Relaxed point defects in RuBiS (Pbca)

Each is one defect in a periodic cell, named by the atoms that it adds and removes. Nearby atoms may have rearranged, and its site needn't be the most stable one. Unless it was free, the lattice is the bulk crystal's, which may come from another functional.

One interstitial S atom (Bi32Ru32S33, charge -2), loosely relaxed in r2SCAN:
97
Lattice="0 0 -12.5799 11.8571 0 -6.2899 0 -12.5231 -6.2899" pbc="T T T"
Ru 10.691 -9.251 -22.777
Bi 9.691 -11.695 -22.145
S 6.715 -11.611 -20.572
S 11.086 -8.504 -20.575
Ru 10.503 -12.494 -19.849
Ru 7.078 -9.463 -19.618
Ru 10.687 -6.404 -19.564
Bi 9.702 -10.089 -18.959
Bi 3.81 -11.717 -18.851
Bi 8.049 -7.028 -18.885
Bi 9.717 -3.922 -18.884
Ru 1.179 -12.377 -18.12
Ru 4.761 -9.258 -18.125
S 11.193 -12.456 -17.557
S 6.746 -10.245 -17.422
S 11.09 -7.098 -17.402
S 6.726 -3.967 -17.379
S 11.056 -0.853 -17.445
S 0.811 -10.229 -17.18
S 5.124 -7.098 -17.188
Ru 7.108 -12.404 -16.469
Ru 10.701 -9.217 -16.465
Ru 7.106 -6.123 -16.455
Ru 10.684 -3.004 -16.496
Bi 8.068 -8.573 -15.761
Bi 9.744 -5.454 -15.762
Bi 9.64 -11.614 -15.653
Bi 3.81 -10.16 -15.707
Bi 2.137 -7.019 -15.701
Bi 3.795 -3.893 -15.688
Bi 8.058 -2.321 -15.72
Ru 1.206 -9.461 -15.002
Ru 4.765 -6.358 -14.989
Ru 4.751 -0.103 -14.987
S 10.996 -2.212 -14.363
S 6.753 -11.653 -14.268
S 11.064 -8.506 -14.258
S 6.73 -5.392 -14.252
S 5.148 -8.511 -14.057
S 0.794 -11.621 -13.991
S 0.809 -5.409 -14.023
S 5.126 -2.242 -14.038
Ru 7.133 -9.495 -13.331
Ru 10.699 -6.396 -13.324
Ru 7.075 -3.251 -13.295
Bi 3.925 -11.683 -12.583
Bi 9.752 -10.171 -12.601
Bi 2.189 -8.529 -12.587
Bi 8.042 -7.059 -12.587
Bi 3.808 -5.438 -12.557
Bi 9.621 -4.057 -12.65
Bi 8.06 -0.773 -12.612
Bi 2.134 -2.308 -12.535
Ru 4.804 -9.237 -11.858
Ru 1.207 -6.107 -11.821
Ru 4.746 -2.991 -11.832
Ru 1.503 -12.201 -11.745
S 10.487 -1.79 -11.527
S 6.745 -10.249 -11.128
S 11.065 -7.118 -11.122
S 6.712 -3.98 -11.088
S 0.931 -10.088 -10.87
S 5.101 -7.094 -10.892
S 0.809 -3.954 -10.888
S 5.12 -0.848 -10.899
Ru 7.094 -12.386 -10.181
Ru 7.068 -6.151 -10.165
Ru 10.623 -3.284 -9.947
Bi 8.049 -8.61 -9.462
Bi 3.803 -10.161 -9.429
Bi 2.129 -6.995 -9.394
Bi 9.652 -5.612 -9.383
Bi 3.776 -3.875 -9.397
Bi 8.049 -2.372 -9.405
Bi 2.103 -0.723 -9.358
Ru 1.187 -9.436 -8.679
Ru 4.73 -6.348 -8.69
Ru 1.156 -3.193 -8.68
Ru 4.783 -0.093 -8.711
S 6.707 -5.376 -7.961
S 11.073 -2.28 -7.931
S 5.1 -8.505 -7.757
S 0.821 -11.639 -7.747
S 0.803 -5.359 -7.734
S 5.108 -2.249 -7.739
Ru 7.07 -3.241 -7.006
Ru 10.699 -0.112 -7.049
Bi 2.143 -8.58 -6.252
Bi 3.788 -5.435 -6.26
Bi 8.059 -0.794 -6.302
Bi 2.077 -2.263 -6.219
Ru 1.182 -6.133 -5.547
Ru 4.739 -3.003 -5.535
S 5.125 -0.859 -4.599
S 0.79 -4.027 -4.546
Bi 2.14 -0.772 -3.098
Ru 1.195 -3.249 -2.354

One interstitial S atom (Bi32Ru32S33, charge +1, atomic moments summing to 0.9 μB), loosely relaxed in r2SCAN:
97
Lattice="0 0 -12.5799 11.8571 0 -6.2899 0 -12.5231 -6.2899" pbc="T T T"
Ru 10.654 -9.283 -22.773
Bi 9.694 -11.74 -22.076
S 6.715 -11.661 -20.569
S 11.043 -8.551 -20.577
Ru 7.066 -9.485 -19.615
Ru 10.669 -6.38 -19.623
Bi 9.602 -10.207 -18.959
Bi 3.777 -11.737 -18.863
Bi 8.041 -7.034 -18.898
Bi 9.708 -3.925 -18.899
Ru 1.14 -12.437 -18.12
Ru 4.741 -9.262 -18.121
S 6.713 -10.254 -17.414
S 11.012 -7.071 -17.409
S 6.714 -3.99 -17.421
S 11.022 -0.874 -17.407
S 0.768 -10.268 -17.214
S 5.1 -7.121 -17.184
Ru 7.093 -12.409 -16.486
Ru 10.615 -9.237 -16.498
Ru 7.073 -6.141 -16.471
Ru 10.656 -3.027 -16.462
Bi 9.733 -11.728 -15.768
Bi 8.028 -8.601 -15.756
Bi 8.031 -2.342 -15.767
Bi 3.782 -10.196 -15.726
Bi 2.109 -7.045 -15.748
Bi 9.695 -5.464 -15.738
Bi 3.79 -3.938 -15.72
Ru 1.165 -9.508 -15.055
Ru 4.736 -6.386 -14.993
Ru 4.739 -0.122 -15.011
S 6.727 -11.671 -14.285
S 11.028 -8.534 -14.266
S 6.716 -5.403 -14.273
S 11.028 -2.291 -14.279
S 0.767 -11.734 -14.158
S 5.122 -8.539 -14.074
S 0.781 -5.416 -14.057
S 5.102 -2.274 -14.064
Ru 10.634 -0.141 -13.372
Ru 7.086 -9.513 -13.337
Ru 10.657 -6.378 -13.324
Ru 7.075 -3.248 -13.34
Bi 2.216 -8.472 -12.714
Bi 3.811 -11.733 -12.639
Bi 9.712 -10.186 -12.627
Bi 8.035 -7.052 -12.612
Bi 3.792 -5.449 -12.567
Bi 9.704 -3.928 -12.612
Bi 2.09 -2.363 -12.55
Bi 8.025 -0.804 -12.619
Ru 1.152 -12.496 -11.973
Ru 4.76 -9.245 -11.857
Ru 1.152 -6.13 -11.853
Ru 4.737 -3.005 -11.862
S 0.375 -10.015 -11.572
S 11.032 -0.889 -11.159
S 6.733 -10.248 -11.142
S 11.031 -7.121 -11.133
S 6.715 -3.982 -11.132
S 5.115 -7.102 -10.911
S 0.768 -4.003 -10.895
S 5.113 -0.863 -10.925
S 1.758 -10.867 -10.375
Ru 7.068 -12.401 -10.193
Ru 7.086 -6.133 -10.186
Ru 10.655 -3.029 -10.183
Bi 8.041 -8.597 -9.472
Bi 9.711 -5.48 -9.467
Bi 8.04 -2.344 -9.471
Bi 2.118 -7.103 -9.437
Bi 3.775 -3.923 -9.433
Bi 2.139 -0.833 -9.448
Bi 4.004 -10.073 -9.34
Ru 4.752 -6.354 -8.702
Ru 1.15 -3.265 -8.708
Ru 4.763 -0.133 -8.729
Ru 1.148 -9.546 -8.595
S 6.733 -5.384 -7.991
S 11.018 -2.29 -7.981
S 0.781 -5.432 -7.777
S 5.112 -2.278 -7.777
S 0.774 -11.72 -7.693
S 5.154 -8.402 -7.676
Ru 7.081 -3.25 -7.043
Ru 10.652 -0.139 -7.031
Bi 2.115 -8.606 -6.256
Bi 3.785 -5.472 -6.28
Bi 2.125 -2.4 -6.288
Bi 8.029 -0.794 -6.328
Ru 1.148 -6.141 -5.567
Ru 4.74 -3.017 -5.564
S 0.765 -4.011 -4.617
S 5.098 -0.853 -4.641
Bi 2.157 -0.916 -3.072
Ru 1.132 -3.285 -2.417

One interstitial S atom (Bi32Ru32S33, charge +3, atomic moments summing to 0.9 μB), loosely relaxed in r2SCAN:
97
Lattice="0 0 -12.5799 11.8571 0 -6.2899 0 -12.5231 -6.2899" pbc="T T T"
Ru 10.691 -9.256 -22.73
Bi 9.724 -11.712 -22.031
S 11.102 -8.472 -20.585
S 6.725 -11.65 -20.544
Ru 7.073 -9.493 -19.625
Ru 10.692 -6.376 -19.612
Bi 9.675 -9.98 -18.966
Bi 8.022 -7.003 -18.904
Bi 9.724 -3.912 -18.909
Bi 3.787 -11.722 -18.848
Ru 1.158 -12.389 -18.133
Ru 4.755 -9.262 -18.132
S 10.956 -11.97 -17.384
S 6.715 -10.247 -17.406
S 11.074 -7.091 -17.417
S 6.737 -3.988 -17.414
S 11.057 -0.854 -17.395
S 0.807 -10.243 -17.178
S 5.115 -7.117 -17.187
Ru 7.04 -12.406 -16.453
Ru 10.699 -9.217 -16.477
Ru 7.089 -6.123 -16.473
Ru 10.677 -3.015 -16.485
Bi 8.043 -8.563 -15.762
Bi 9.727 -5.469 -15.761
Bi 3.799 -10.171 -15.711
Bi 2.143 -7.039 -15.719
Bi 3.809 -3.908 -15.697
Bi 8.044 -2.348 -15.744
Bi 9.411 -11.55 -15.425
Ru 1.187 -9.489 -14.989
Ru 4.759 -6.375 -14.996
Ru 4.759 -0.106 -14.98
S 11.06 -8.509 -14.255
S 6.727 -5.392 -14.272
S 11.003 -2.299 -14.328
S 6.675 -11.675 -14.23
S 5.134 -8.527 -14.054
S 0.817 -11.626 -14.037
S 0.815 -5.393 -14.043
S 5.11 -2.258 -14.038
Ru 7.106 -9.513 -13.325
Ru 10.684 -6.376 -13.323
Ru 7.081 -3.244 -13.321
Ru 10.634 -0.141 -13.265
Bi 3.847 -11.741 -12.559
Bi 2.205 -8.513 -12.609
Bi 8.04 -7.047 -12.615
Bi 3.817 -5.45 -12.565
Bi 9.666 -3.979 -12.624
Bi 2.119 -2.328 -12.558
Bi 8.005 -0.793 -12.582
Bi 9.744 -10.142 -12.542
Ru 1.255 -12.387 -11.818
Ru 4.774 -9.267 -11.848
Ru 1.186 -6.108 -11.849
Ru 4.746 -3.001 -11.84
S 11.317 -1.495 -11.461
S 6.74 -10.257 -11.118
S 11.059 -7.116 -11.129
S 6.719 -3.985 -11.116
S 0.967 -10.043 -10.875
S 5.108 -7.12 -10.903
S 0.8 -3.973 -10.902
S 5.084 -0.861 -10.903
Ru 7.102 -12.405 -10.153
Ru 7.08 -6.141 -10.187
Ru 10.682 -3.118 -10.148
Bi 8.035 -8.599 -9.474
Bi 8.059 -2.348 -9.463
Bi 3.819 -10.157 -9.405
Bi 2.127 -7.009 -9.409
Bi 9.689 -5.53 -9.45
Bi 3.79 -3.907 -9.418
Bi 2.102 -0.765 -9.418
Ru 1.176 -9.459 -8.689
Ru 4.755 -6.368 -8.707
Ru 1.161 -3.216 -8.7
Ru 4.73 -0.123 -8.701
S 6.724 -5.376 -7.997
S 11.06 -2.268 -7.972
S 0.774 -11.645 -7.754
S 5.109 -8.504 -7.75
S 0.798 -5.389 -7.752
S 5.118 -2.271 -7.756
Ru 7.095 -3.243 -7.036
Ru 10.661 -0.111 -6.989
Bi 2.133 -8.601 -6.259
Bi 3.816 -5.475 -6.273
Bi 2.194 -2.388 -6.301
Bi 8.034 -0.812 -6.273
Ru 1.183 -6.151 -5.557
Ru 4.77 -3.007 -5.541
S 0.855 -4.07 -4.576
S 5.129 -0.869 -4.585
Bi 2.146 -0.769 -3.079
Ru 1.172 -3.256 -2.414

One interstitial S atom (Bi32Ru32S33, charge -1, atomic moments summing to 0.9 μB), loosely relaxed in r2SCAN:
97
Lattice="0 0 -12.5799 11.8571 0 -6.2899 0 -12.5231 -6.2899" pbc="T T T"
Ru 10.689 -9.249 -22.765
Bi 9.695 -11.699 -22.12
S 6.711 -11.6 -20.575
S 11.083 -8.506 -20.57
Ru 7.078 -9.463 -19.618
Ru 10.686 -6.381 -19.59
Bi 9.697 -10.099 -18.952
Bi 8.045 -7.023 -18.887
Bi 9.715 -3.917 -18.889
Bi 3.809 -11.716 -18.846
Ru 1.176 -12.376 -18.115
Ru 4.76 -9.257 -18.125
S 11.198 -12.465 -17.533
S 6.741 -10.244 -17.419
S 11.087 -7.096 -17.416
S 6.725 -3.969 -17.382
S 11.056 -0.848 -17.431
S 0.812 -10.229 -17.175
S 5.121 -7.101 -17.187
Ru 7.108 -12.4 -16.467
Ru 10.701 -9.213 -16.472
Ru 7.102 -6.124 -16.457
Ru 10.686 -3.011 -16.499
Bi 8.064 -8.571 -15.76
Bi 9.741 -5.461 -15.773
Bi 3.809 -10.16 -15.705
Bi 2.138 -7.026 -15.705
Bi 3.801 -3.893 -15.69
Bi 8.057 -2.325 -15.725
Bi 9.632 -11.594 -15.638
Ru 1.202 -9.464 -14.999
Ru 4.764 -6.36 -14.987
Ru 4.755 -0.101 -14.985
S 10.996 -2.244 -14.358
S 6.75 -11.653 -14.265
S 11.061 -8.509 -14.264
S 6.729 -5.392 -14.255
S 5.147 -8.512 -14.055
S 0.798 -11.637 -13.986
S 0.814 -5.4 -14.032
S 5.125 -2.24 -14.036
Ru 10.499 -0.022 -13.516
Ru 7.13 -9.499 -13.33
Ru 10.7 -6.397 -13.328
Ru 7.076 -3.251 -13.299
Bi 9.625 -4.066 -12.67
Bi 3.925 -11.684 -12.579
Bi 9.752 -10.163 -12.593
Bi 2.19 -8.535 -12.59
Bi 8.038 -7.06 -12.594
Bi 3.81 -5.436 -12.559
Bi 8.023 -0.765 -12.618
Bi 2.138 -2.303 -12.531
Ru 4.807 -9.238 -11.853
Ru 1.199 -6.11 -11.838
Ru 4.751 -2.989 -11.83
Ru 1.496 -12.211 -11.735
S 10.433 -1.772 -11.537
S 6.747 -10.25 -11.127
S 11.071 -7.124 -11.133
S 6.717 -3.977 -11.089
S 0.931 -10.09 -10.869
S 5.1 -7.093 -10.893
S 0.81 -3.957 -10.894
S 5.119 -0.847 -10.895
Ru 7.095 -12.387 -10.175
Ru 7.069 -6.147 -10.17
Ru 10.66 -3.264 -9.942
Bi 8.044 -8.61 -9.462
Bi 3.804 -10.158 -9.427
Bi 2.128 -6.995 -9.4
Bi 9.647 -5.609 -9.424
Bi 3.779 -3.876 -9.399
Bi 8.054 -2.37 -9.398
Bi 2.106 -0.725 -9.361
Ru 1.185 -9.435 -8.681
Ru 4.735 -6.347 -8.692
Ru 1.158 -3.197 -8.684
Ru 4.784 -0.094 -8.708
S 6.709 -5.376 -7.963
S 11.087 -2.265 -7.917
S 5.1 -8.501 -7.755
S 0.821 -11.634 -7.743
S 0.807 -5.363 -7.739
S 5.109 -2.25 -7.74
Ru 7.072 -3.24 -7.007
Ru 10.697 -0.105 -7.037
Bi 2.142 -8.581 -6.254
Bi 3.793 -5.441 -6.262
Bi 8.057 -0.79 -6.298
Bi 2.089 -2.262 -6.226
Ru 1.185 -6.134 -5.548
Ru 4.741 -3.005 -5.538
S 0.815 -4.026 -4.552
S 5.127 -0.86 -4.596
Bi 2.15 -0.766 -3.092
Ru 1.202 -3.237 -2.363

Bi in place of one Ru atom (Bi33Ru31S32, charge +1), loosely relaxed in r2SCAN:
96
Lattice="0 0 -12.5799 11.8571 0 -6.2899 0 -12.5231 -6.2899" pbc="T T T"
Ru 10.646 -9.209 -22.725
Bi 9.696 -11.7 -22.005
S 6.751 -11.665 -20.564
S 11.042 -8.509 -20.518
Ru 7.11 -9.505 -19.612
Ru 10.679 -6.384 -19.594
Bi 4.003 -11.677 -18.931
Bi 9.727 -10.18 -18.892
Bi 8.048 -7.048 -18.883
Bi 9.72 -3.947 -18.879
Bi 1.218 -12.428 -18.135
Ru 4.798 -9.256 -18.134
S 6.758 -10.247 -17.403
S 11.051 -7.122 -17.402
S 6.732 -3.995 -17.4
S 10.634 -0.996 -17.37
S 5.125 -7.109 -17.179
S 0.787 -9.934 -17.145
Ru 7.101 -12.412 -16.463
Ru 10.675 -9.277 -16.468
Ru 7.093 -6.148 -16.453
Ru 10.631 -3.096 -16.417
Bi 9.726 -11.729 -15.755
Bi 3.8 -10.17 -15.711
Bi 8.06 -8.603 -15.743
Bi 2.132 -7.026 -15.701
Bi 9.71 -5.512 -15.721
Bi 3.817 -3.933 -15.713
Bi 8.028 -2.361 -15.722
Ru 1.165 -9.451 -14.964
Ru 4.762 -6.384 -14.98
Ru 4.785 -0.126 -15.02
S 6.738 -11.639 -14.278
S 11.064 -8.523 -14.267
S 6.744 -5.404 -14.254
S 11.04 -2.298 -14.241
S 0.784 -11.647 -14.041
S 5.129 -8.53 -14.042
S 0.794 -5.426 -14.039
S 5.138 -2.279 -14.048
Ru 7.102 -9.51 -13.328
Ru 10.681 -6.383 -13.299
Ru 7.106 -3.259 -13.307
Ru 10.68 -0.122 -13.323
Bi 3.81 -11.723 -12.557
Bi 9.736 -10.166 -12.595
Bi 2.147 -8.587 -12.563
Bi 8.057 -7.055 -12.592
Bi 9.729 -3.926 -12.579
Bi 2.224 -2.559 -12.603
Bi 8.057 -0.802 -12.593
Bi 3.828 -5.505 -12.545
Ru 1.171 -12.399 -11.859
Ru 4.77 -9.274 -11.845
Ru 1.173 -6.157 -11.839
Ru 4.797 -3.037 -11.827
S 6.738 -10.251 -11.12
S 11.045 -7.072 -11.098
S 6.765 -3.99 -11.099
S 11.065 -0.851 -11.114
S 0.799 -10.219 -10.958
S 5.139 -7.137 -10.88
S 0.783 -4.016 -10.87
S 5.135 -0.873 -10.906
Ru 7.09 -12.39 -10.182
Ru 7.103 -6.137 -10.16
Ru 10.692 -3.012 -10.146
Bi 8.032 -8.586 -9.453
Bi 3.794 -10.175 -9.432
Bi 2.144 -7.022 -9.427
Bi 9.722 -5.458 -9.434
Bi 3.82 -3.924 -9.409
Bi 8.076 -2.337 -9.446
Bi 2.179 -0.864 -9.2
Ru 1.17 -9.454 -8.786
Ru 4.768 -6.374 -8.689
Ru 1.151 -3.284 -8.671
Ru 4.764 -0.114 -8.689
S 0.667 -11.637 -8.152
S 6.741 -5.392 -7.965
S 11.082 -2.289 -7.945
S 5.135 -8.525 -7.759
S 0.792 -5.415 -7.755
S 5.144 -2.268 -7.752
Ru 7.12 -3.246 -7.02
Ru 10.72 -0.117 -6.991
Bi 2.177 -8.554 -6.333
Bi 3.808 -5.467 -6.266
Bi 8.035 -0.767 -6.307
Bi 2.122 -2.36 -6.237
Ru 4.763 -3.013 -5.56
Ru 1.176 -6.129 -5.549
S 0.789 -4.006 -4.596
S 5.132 -0.862 -4.633
Bi 2.15 -0.822 -3.163
Ru 1.188 -3.282 -2.413

Bi in place of one Ru atom (Bi33Ru31S32, charge +3, atomic moments summing to 1.8 μB), loosely relaxed in r2SCAN:
96
Lattice="0 0 -12.5799 11.8571 0 -6.2899 0 -12.5231 -6.2899" pbc="T T T"
Ru 10.649 -9.231 -22.738
Bi 9.685 -11.7 -21.996
S 6.754 -11.66 -20.561
S 11.038 -8.517 -20.53
Ru 7.101 -9.506 -19.607
Ru 10.681 -6.388 -19.601
Bi 4.036 -11.681 -18.931
Bi 9.724 -10.174 -18.89
Bi 8.046 -7.048 -18.886
Bi 9.729 -3.947 -18.886
Bi 1.231 -12.429 -18.143
Ru 4.785 -9.256 -18.125
S 6.757 -10.244 -17.4
S 11.051 -7.118 -17.413
S 6.735 -3.993 -17.4
S 10.608 -1 -17.383
S 5.125 -7.115 -17.176
S 0.795 -9.939 -17.147
Ru 7.1 -12.406 -16.46
Ru 10.675 -9.265 -16.469
Ru 7.089 -6.144 -16.456
Ru 10.675 -3.068 -16.414
Bi 9.729 -11.717 -15.764
Bi 3.807 -10.173 -15.698
Bi 8.058 -8.597 -15.742
Bi 2.136 -7.032 -15.707
Bi 9.701 -5.51 -15.732
Bi 3.819 -3.938 -15.706
Bi 8.031 -2.364 -15.716
Ru 1.161 -9.479 -14.979
Ru 4.768 -6.392 -14.978
Ru 4.779 -0.128 -15.016
S 6.741 -11.632 -14.277
S 11.061 -8.516 -14.268
S 6.744 -5.402 -14.256
S 11.041 -2.291 -14.224
S 0.79 -5.434 -14.056
S 0.786 -11.652 -14.024
S 5.133 -8.53 -14.039
S 5.143 -2.279 -14.049
Ru 7.101 -9.511 -13.326
Ru 10.682 -6.376 -13.306
Ru 7.099 -3.26 -13.302
Ru 10.677 -0.12 -13.318
Bi 3.809 -11.727 -12.552
Bi 9.733 -10.166 -12.602
Bi 2.149 -8.589 -12.567
Bi 8.052 -7.052 -12.59
Bi 9.724 -3.926 -12.575
Bi 2.231 -2.606 -12.62
Bi 8.057 -0.799 -12.588
Bi 3.845 -5.52 -12.54
Ru 1.168 -12.396 -11.851
Ru 1.174 -6.154 -11.851
Ru 4.772 -9.277 -11.845
Ru 4.788 -3.02 -11.817
S 6.738 -10.254 -11.119
S 11.034 -7.083 -11.107
S 6.756 -3.999 -11.102
S 11.062 -0.85 -11.112
S 0.793 -10.216 -10.959
S 5.137 -7.147 -10.871
S 0.799 -4.034 -10.877
S 5.135 -0.868 -10.888
Ru 7.088 -12.39 -10.174
Ru 7.096 -6.139 -10.16
Ru 10.691 -3.01 -10.145
Bi 8.03 -8.59 -9.451
Bi 3.791 -10.171 -9.438
Bi 2.144 -7.016 -9.433
Bi 9.719 -5.463 -9.44
Bi 3.824 -3.92 -9.396
Bi 8.071 -2.338 -9.445
Bi 2.192 -0.849 -9.192
Ru 1.163 -9.449 -8.791
Ru 4.766 -6.375 -8.686
Ru 1.14 -3.27 -8.686
Ru 4.771 -0.113 -8.681
S 0.67 -11.622 -8.138
S 6.74 -5.391 -7.963
S 11.081 -2.285 -7.953
S 5.13 -8.526 -7.757
S 0.798 -5.414 -7.746
S 5.145 -2.266 -7.741
Ru 7.117 -3.244 -7.017
Ru 10.729 -0.114 -6.994
Bi 2.182 -8.55 -6.352
Bi 3.81 -5.465 -6.26
Bi 8.024 -0.764 -6.309
Bi 2.119 -2.355 -6.233
Ru 1.17 -6.135 -5.555
Ru 4.765 -3.011 -5.551
S 0.787 -4.005 -4.6
S 5.129 -0.862 -4.63
Bi 2.151 -0.821 -3.16
Ru 1.18 -3.279 -2.418

Bi in place of one Ru atom (Bi33Ru31S32, charge -1), loosely relaxed in r2SCAN:
96
Lattice="0 0 -12.5799 11.8571 0 -6.2899 0 -12.5231 -6.2899" pbc="T T T"
Ru 10.647 -9.214 -22.731
Bi 9.715 -11.714 -22.018
S 6.758 -11.663 -20.556
S 11.042 -8.51 -20.521
Ru 7.125 -9.503 -19.608
Ru 10.678 -6.377 -19.593
Bi 3.992 -11.701 -18.894
Bi 9.734 -10.188 -18.892
Bi 8.057 -7.051 -18.878
Bi 9.716 -3.93 -18.873
Bi 1.172 -12.411 -18.196
Ru 4.807 -9.266 -18.138
S 6.762 -10.25 -17.399
S 11.062 -7.115 -17.401
S 6.725 -3.995 -17.395
S 10.764 -0.958 -17.325
S 5.127 -7.106 -17.18
S 0.794 -9.935 -17.142
Ru 7.109 -12.405 -16.465
Ru 10.674 -9.268 -16.485
Ru 7.094 -6.145 -16.45
Ru 10.627 -3.094 -16.406
Bi 9.722 -11.725 -15.771
Bi 3.805 -10.179 -15.709
Bi 8.066 -8.604 -15.739
Bi 2.132 -7.02 -15.696
Bi 9.715 -5.51 -15.726
Bi 3.803 -3.925 -15.704
Bi 8.038 -2.358 -15.73
Ru 1.173 -9.443 -14.957
Ru 4.759 -6.376 -14.978
Ru 4.793 -0.123 -15.004
S 6.746 -11.648 -14.273
S 11.072 -8.536 -14.273
S 6.745 -5.403 -14.253
S 11.051 -2.299 -14.239
S 0.8 -11.657 -14.052
S 5.125 -8.534 -14.045
S 0.788 -5.41 -14.039
S 5.137 -2.274 -14.04
Ru 7.102 -9.501 -13.32
Ru 10.681 -6.39 -13.3
Ru 7.111 -3.257 -13.308
Ru 10.69 -0.123 -13.327
Bi 3.813 -11.726 -12.557
Bi 9.721 -10.194 -12.606
Bi 2.15 -8.586 -12.555
Bi 8.059 -7.06 -12.591
Bi 9.729 -3.93 -12.587
Bi 2.217 -2.547 -12.597
Bi 8.069 -0.799 -12.591
Bi 3.828 -5.503 -12.543
Ru 1.181 -12.393 -11.86
Ru 4.77 -9.277 -11.839
Ru 1.183 -6.145 -11.842
Ru 4.798 -3.049 -11.825
S 6.743 -10.262 -11.122
S 11.047 -7.077 -11.102
S 6.769 -3.992 -11.096
S 11.069 -0.853 -11.122
S 0.8 -10.217 -10.948
S 5.139 -7.139 -10.878
S 0.781 -4.009 -10.861
S 5.153 -0.887 -10.89
Ru 7.086 -12.403 -10.174
Ru 7.108 -6.146 -10.159
Ru 10.681 -3.023 -10.165
Bi 8.037 -8.597 -9.454
Bi 3.804 -10.18 -9.422
Bi 2.14 -7.022 -9.423
Bi 9.723 -5.459 -9.436
Bi 3.817 -3.922 -9.402
Bi 8.071 -2.333 -9.434
Bi 2.199 -0.848 -9.262
Ru 1.197 -9.448 -8.779
Ru 4.768 -6.377 -8.687
Ru 1.168 -3.278 -8.661
Ru 4.773 -0.124 -8.679
S 0.68 -11.64 -8.126
S 6.742 -5.403 -7.96
S 11.026 -2.273 -7.968
S 5.144 -8.53 -7.756
S 0.792 -5.413 -7.754
S 5.133 -2.269 -7.746
Ru 10.49 -0.141 -7.108
Ru 7.093 -3.256 -7.013
Bi 2.186 -8.553 -6.33
Bi 3.807 -5.464 -6.264
Bi 2.125 -2.342 -6.251
Bi 8.019 -0.792 -6.299
Ru 1.182 -6.128 -5.548
Ru 4.748 -3.015 -5.549
S 0.791 -3.994 -4.603
S 5.122 -0.863 -4.619
Bi 2.147 -0.801 -3.145
Ru 1.176 -3.264 -2.412

Bi in place of one Ru atom (Bi33Ru31S32, charge +2, atomic moments summing to 0.9 μB), loosely relaxed in r2SCAN:
96
Lattice="0 0 -12.5799 11.8571 0 -6.2899 0 -12.5231 -6.2899" pbc="T T T"
Ru 10.646 -9.211 -22.724
Bi 9.691 -11.695 -21.999
S 6.754 -11.664 -20.561
S 11.039 -8.508 -20.518
Ru 7.101 -9.507 -19.606
Ru 10.682 -6.381 -19.597
Bi 4.03 -11.68 -18.928
Bi 9.724 -10.175 -18.892
Bi 8.048 -7.049 -18.886
Bi 9.733 -3.944 -18.883
Bi 1.225 -12.417 -18.152
Ru 4.787 -9.253 -18.121
S 6.756 -10.245 -17.398
S 11.052 -7.117 -17.407
S 6.736 -3.993 -17.4
S 10.606 -1.003 -17.383
S 5.125 -7.112 -17.178
S 0.786 -9.935 -17.142
Ru 7.098 -12.409 -16.463
Ru 10.672 -9.268 -16.469
Ru 7.095 -6.146 -16.457
Ru 10.676 -3.067 -16.414
Bi 9.727 -11.721 -15.762
Bi 3.793 -10.177 -15.7
Bi 8.057 -8.6 -15.739
Bi 2.133 -7.028 -15.704
Bi 9.704 -5.51 -15.73
Bi 3.816 -3.938 -15.71
Bi 8.031 -2.363 -15.714
Ru 1.161 -9.451 -14.962
Ru 4.767 -6.39 -14.982
Ru 4.778 -0.13 -15.017
S 6.737 -11.634 -14.28
S 11.062 -8.52 -14.266
S 6.744 -5.407 -14.255
S 11.046 -2.29 -14.225
S 0.783 -11.644 -14.04
S 5.127 -8.532 -14.039
S 0.798 -5.428 -14.045
S 5.14 -2.286 -14.049
Ru 7.099 -9.512 -13.325
Ru 10.68 -6.376 -13.304
Ru 7.107 -3.263 -13.303
Ru 10.678 -0.118 -13.319
Bi 3.808 -11.726 -12.555
Bi 9.736 -10.165 -12.593
Bi 2.147 -8.589 -12.562
Bi 8.053 -7.054 -12.588
Bi 9.727 -3.925 -12.577
Bi 2.23 -2.558 -12.617
Bi 8.058 -0.804 -12.588
Bi 3.833 -5.51 -12.546
Ru 1.169 -12.397 -11.859
Ru 4.769 -9.278 -11.843
Ru 1.176 -6.158 -11.843
Ru 4.797 -3.037 -11.827
S 6.735 -10.252 -11.116
S 11.04 -7.076 -11.102
S 6.764 -3.993 -11.097
S 11.064 -0.851 -11.112
S 0.794 -10.217 -10.958
S 5.137 -7.14 -10.877
S 0.81 -4.026 -10.879
S 5.135 -0.882 -10.896
Ru 7.091 -12.391 -10.175
Ru 7.099 -6.139 -10.158
Ru 10.693 -3.014 -10.147
Bi 3.788 -10.175 -9.433
Bi 8.028 -8.589 -9.449
Bi 2.144 -7.025 -9.431
Bi 9.721 -5.46 -9.437
Bi 3.822 -3.924 -9.408
Bi 8.078 -2.337 -9.447
Bi 2.183 -0.854 -9.202
Ru 1.163 -9.455 -8.787
Ru 4.765 -6.377 -8.687
Ru 1.142 -3.277 -8.683
Ru 4.768 -0.119 -8.684
S 0.663 -11.637 -8.157
S 6.739 -5.393 -7.964
S 11.089 -2.288 -7.95
S 5.128 -8.527 -7.753
S 0.797 -5.419 -7.75
S 5.144 -2.271 -7.747
Ru 7.122 -3.246 -7.02
Ru 10.725 -0.118 -6.991
Bi 2.169 -8.558 -6.336
Bi 3.808 -5.465 -6.266
Bi 8.025 -0.765 -6.312
Bi 2.122 -2.357 -6.238
Ru 1.171 -6.132 -5.556
Ru 4.767 -3.013 -5.555
S 0.789 -4.007 -4.603
S 5.131 -0.863 -4.631
Bi 2.151 -0.825 -3.168
Ru 1.188 -3.284 -2.421
